Relaxed surfaces of Ag3Zn4F12 (Im-3)

Miller indices refer to the conventional cell with roughly a = 8.0 Å. A slab's termination, or an adsorbate's site, needn't be the most stable one. Unless it was free, the lattice is the bulk crystal's, which may come from another functional.

A (321) slab (15 Ag, 60 F and 20 Zn atoms, net moment 4.7 μB), relaxed in r2SCAN with the first 38 atoms held:
95
Lattice="6.8218 0 0 -2.2739 17.0165 0 0 0 25.8516" pbc="T T F"
Zn 1.137 4.254 11.028
Ag 4.548 4.254 11.028
Ag 0 12.762 11.028
Zn 3.411 12.762 11.028
F 4.575 16.711 11.41
F -0.027 15.013 11.481
F 0.4 2.457 11.615
F 4.148 6.903 11.825
F -0.4 5.278 11.871
F 2.247 11.421 12.01
Ag 2.274 1.215 12.081
Zn 5.685 1.215 12.081
Zn 1.137 9.724 12.081
F 0.027 8.026 12.151
F 4.947 12.545 12.336
F 2.673 14.17 12.291
F 1.874 16.99 12.546
F 2.301 4.434 12.681
F 4.521 2.737 12.751
Ag 2.274 6.685 13.133
Zn 5.685 6.685 13.133
Zn 1.137 15.193 13.133
Ag 4.548 15.193 13.133
F 0.027 10.633 13.516
F 2.247 8.936 13.586
F 0.4 13.396 13.721
F 6.422 0.826 13.931
F -0.4 16.217 13.976
F 4.521 5.344 14.116
Zn 3.411 3.646 14.186
Zn -1.137 12.155 14.186
Ag 2.274 12.155 14.186
F 2.301 1.949 14.256
F 0.4 6.467 14.441
F 4.947 8.092 14.396
F 4.148 10.913 14.651
F 2.301 15.374 14.786
F 4.521 13.676 14.856
F 2.477 14.188 7.155
F 2.024 11.538 7.384
F 2.099 1.971 7.786
Ag 4.358 13.33 7.788
Zn 1.059 13.193 7.932
F -0.634 11.897 8.108
F -0.251 14.539 8.438
F 0.323 9.079 8.471
F -2.1 16.824 8.582
Ag 0.236 1.834 8.898
Ag 2.155 10.192 8.948
F 4.419 8.669 9.018
Zn 3.344 1.674 9.129
Zn -1.183 10.23 9.05
F 0.125 3.86 9.351
F 4.68 5.885 9.401
F 4.019 11.261 9.672
Ag -0.193 7.118 9.797
F 1.837 12.91 9.769
F 5.073 1.651 9.927
Zn -1.124 15.699 9.875
F 2.513 0.186 9.992
Zn 3.45 7.243 10.023
F 4.528 14.089 10.1
F 2.713 3.151 10.27
F 1.902 6.018 10.277
F 2.226 8.772 10.586
F -0.081 10.519 10.676
Ag 0.102 8.994 15.121
Ag 4.525 0.584 15.172
Zn 3.446 9.116 15.208
Zn 1.124 0.522 15.321
F 4.712 2.849 15.546
F 2.488 4.568 15.8
F 2.763 7.339 15.852
F 1.901 10.174 15.996
Zn 1.281 6.071 16.168
F -0.489 11.871 16.202
F 4.321 16.337 16.227
Zn 3.455 14.583 16.252
F 2.746 0.387 16.44
F 2.079 13.073 16.384
Ag 4.678 6.069 16.468
F 0.547 2.013 16.646
F 4.575 9.55 16.9
Zn 5.931 3.17 17.047
F -0.046 4.895 17.001
F 0.403 7.629 17.047
Zn 1.187 11.484 17.278
Ag 4.475 11.674 17.35
Ag 2.681 2.59 17.385
F 4.394 13.718 17.705
Zn -0.905 8.64 18.096
F 4.609 3.145 18.338
F -0.047 10.305 18.368
F 2.715 11.392 18.445
F 4.889 7.187 18.501

A (211) slab (12 Ag, 48 F and 16 Zn atoms, net moment 4 μB), relaxed in r2SCAN with the first 30 atoms held:
76
Lattice="6.8218 0 0 0 11.1399 0 0 0 27.6147" pbc="T T F"
F 0.027 1.164 11.371
Ag 2.274 2.785 11.741
Zn 5.685 2.785 11.741
F 2.301 6.059 11.722
Ag 2.274 8.355 11.741
Zn 5.685 8.355 11.741
F 2.247 10.651 11.76
F 4.521 4.406 12.112
F 4.148 1.654 12.433
F 4.947 9.975 12.715
F 4.521 7.224 12.959
F 0.4 8.388 13.067
Ag 0 0 13.349
Zn 3.411 0 13.349
Zn 3.411 5.57 13.349
F 6.422 2.752 13.632
F 2.301 3.916 13.739
F 1.874 1.164 13.983
F 2.673 9.486 14.266
F 2.301 6.734 14.586
F 4.575 0.489 14.938
Zn 1.137 2.785 14.957
Ag 4.548 2.785 14.957
F 4.521 5.081 14.976
Zn 1.137 8.355 14.957
Ag 4.548 8.355 14.957
F 6.795 9.975 15.328
F 6.422 7.224 15.649
F 0.4 4.406 15.931
F 6.795 1.654 16.175
F 2.065 2.758 7.381
F 4.924 9.294 7.791
F 4.498 6.744 8.346
Ag 6.684 8.266 8.449
Ag 0.207 2.801 8.489
F 0.119 4.864 8.541
F 0.146 0.768 8.566
Zn 3.442 8.398 8.61
Zn 3.324 2.714 8.742
F 2.095 9.779 8.799
F 1.772 7.18 9.023
F 5.054 2.819 9.519
F 2.752 4.39 9.616
F 2.482 1.428 9.875
Zn 1.142 11.046 10.048
Zn 1.148 5.581 10.101
Ag 4.604 5.594 10.152
F 4.117 8.338 10.504
F 0.005 9.487 10.552
F 6.449 6.726 10.763
F 0.342 3.905 11.018
F 2.649 2.716 16.282
Ag 2.325 5.514 16.521
Zn 5.684 5.541 16.546
Zn 5.679 0.027 16.572
F 1.886 8.322 16.907
F 4.552 9.536 16.977
F 4.171 6.728 17.2
F 4.994 3.864 17.455
F 4.762 1.179 18.021
Zn 3.519 2.693 18.046
F 0.045 6.03 18.104
Ag 6.779 8.306 18.077
F 0.151 10.605 18.064
Ag 0.123 2.815 18.323
Zn 3.423 8.282 18.262
F 2.597 4.371 18.557
F 2.2 1.696 19.105
F 2.797 9.935 19.338
F 5.038 8.349 19.393
Zn 1.359 0.021 19.499
Zn 1.319 5.505 19.546
F 2.182 7.16 19.466
Ag 4.928 10.687 19.92
F 0.36 4.113 20.234
F 0.051 0.16 20.796

A (321) slab (15 Ag, 60 F and 20 Zn atoms, net moment 5 μB), relaxed in r2SCAN with the first 41 atoms held:
95
Lattice="6.8218 0 0 -2.2739 17.0165 0 0 0 27.0766" pbc="T T F"
F 4.575 14.103 11.271
F 2.673 3.23 11.41
F 4.947 1.605 11.456
F 1.874 6.051 11.666
F 0.027 10.512 11.8
F 2.247 8.814 11.871
Zn 1.137 4.254 12.253
Ag 4.548 4.254 12.253
Ag 0 12.762 12.253
Zn 3.411 12.762 12.253
F 4.575 16.711 12.635
F -0.027 15.013 12.706
F 0.4 2.457 12.84
F -0.4 5.278 13.096
F 4.148 6.903 13.05
F 2.247 11.421 13.235
Ag 2.274 1.215 13.306
Zn 5.685 1.215 13.306
Zn 1.137 9.724 13.306
F 0.027 8.026 13.376
F 2.673 14.17 13.516
F 4.947 12.545 13.561
F 1.874 16.99 13.771
F 2.301 4.434 13.906
F 4.521 2.737 13.976
Ag 2.274 6.685 14.358
Zn 5.685 6.685 14.358
Zn 1.137 15.193 14.358
Ag 4.548 15.193 14.358
F 0.027 10.633 14.741
F 2.247 8.936 14.811
F 0.4 13.396 14.946
F 6.422 0.826 15.156
F -0.4 16.217 15.201
F 4.521 5.344 15.341
Zn 3.411 3.646 15.411
Zn -1.137 12.155 15.411
Ag 2.274 12.155 15.411
F 2.301 1.949 15.481
F 4.947 8.092 15.621
F 0.4 6.467 15.666
F 4.566 16.183 7.075
Ag -0.331 16.751 8.06
F 2.308 14.543 8.346
Zn 3.215 16.231 8.342
F 2.249 11.89 8.558
F 4.082 0.419 8.736
F -0.318 6.226 8.723
F 1.812 1.964 8.95
F 4.64 3.166 9.109
Ag 4.25 13.2 9.055
Zn 1.014 13.261 9.199
Zn 5.531 4.796 9.252
F -0.535 11.97 9.316
F 0.317 9.218 9.505
F -0.224 14.734 9.569
F 4.43 16.571 9.836
Zn 3.415 1.854 10.092
Ag 2.183 10.288 10.09
Zn -1.151 10.252 10.241
Ag 0.061 1.815 10.265
F 4.487 8.655 10.324
F 4.354 5.808 10.494
F -0.044 4.068 10.637
Ag -0.023 7.265 10.836
F 4.113 11.327 10.89
F 1.876 13.072 10.982
F 2.309 0.385 11.101
Zn -1.113 15.747 11.185
Zn 3.396 7.32 11.301
F 4.2 10.924 15.869
F 2.377 15.582 16.045
F 4.563 13.663 16.082
Ag 4.591 0.699 16.433
Ag -0.025 9.087 16.443
Zn 1.261 0.546 16.482
Zn 3.427 9.108 16.499
F 4.592 2.716 16.736
F 2.437 4.684 16.91
F 2.853 7.302 17.239
F 1.811 10.221 17.171
Zn 1.16 6.036 17.448
F -0.457 11.818 17.49
F 2.076 13.417 17.523
Zn 3.621 14.717 17.473
F 4.476 16.49 17.477
F 2.847 0.416 17.583
Ag 4.709 6.081 17.576
F 0.183 7.674 18.018
F -0.344 5.065 18.147
F 4.481 9.58 18.12
Zn 1.293 11.81 18.238
Ag 4.374 11.624 18.588
F 4.421 13.705 18.899
F 2.461 11.503 19.64
